Relaxed crystal structures

LuHgAsTe (P3m1), relaxed in r2SCAN+rVV10:
{"group": "P3m1", "cell": {"a": 4.253, "c": 7.094}, "sites": [["Lu", "1a", 0, 0, 0], ["As", "1b", "1/3", "2/3", 0.2101], ["Hg", "1c", "2/3", "1/3", 0.369], ["Te", "1c", "2/3", "1/3", 0.7581]]}

SrHgTe2 (R-3m), relaxed in r2SCAN+rVV10:
{"group": "R-3m", "cell": {"a": 4.546, "c": 21.912}, "sites": [["Sr", "3a", 0, 0, 0], ["Hg", "3b", 0, 0, 0.5], ["Te", "6c", 0, 0, 0.2415]]}

HgThTe (P4/nmm), relaxed in r2SCAN+rVV10:
{"group": "P4/nmm", "origin": 2, "cell": {"a": 4.366, "c": 8.953}, "sites": [["Hg", "2a", 0.75, 0.25, 0], ["Th", "2c", 0.25, 0.25, 0.2704], ["Te", "2c", 0.25, 0.25, 0.6345]]}

Hg3Zn2Te5 (Imm2), relaxed in r2SCAN+rVV10:
{"group": "Imm2", "cell": {"a": 4.47, "b": 22.383, "c": 6.371}, "sites": [["Hg", "2a", 0, 0, 0], ["Hg", "4d", 0, 0.1998, -0.0003], ["Zn", "4d", 0, 0.4027, 0.004], ["Te", "2b", 0, 0.5, 0.7705], ["Te", "4d", 0, 0.0999, 0.7295], ["Te", "4d", 0, 0.3064, 0.767]]}

Hg3AlAsTe3 (R3m), relaxed in r2SCAN+rVV10:
{"group": "R3m", "cell": {"a": 9.016, "c": 10.726}, "sites": [["Al", "3a", 0, 0, 0.012], ["As", "3a", 0, 0, 0.2411], ["Hg", "9b", 0.1492, -0.1492, 0.3397], ["Te", "9b", -0.1615, 0.1615, -0.0638]]}
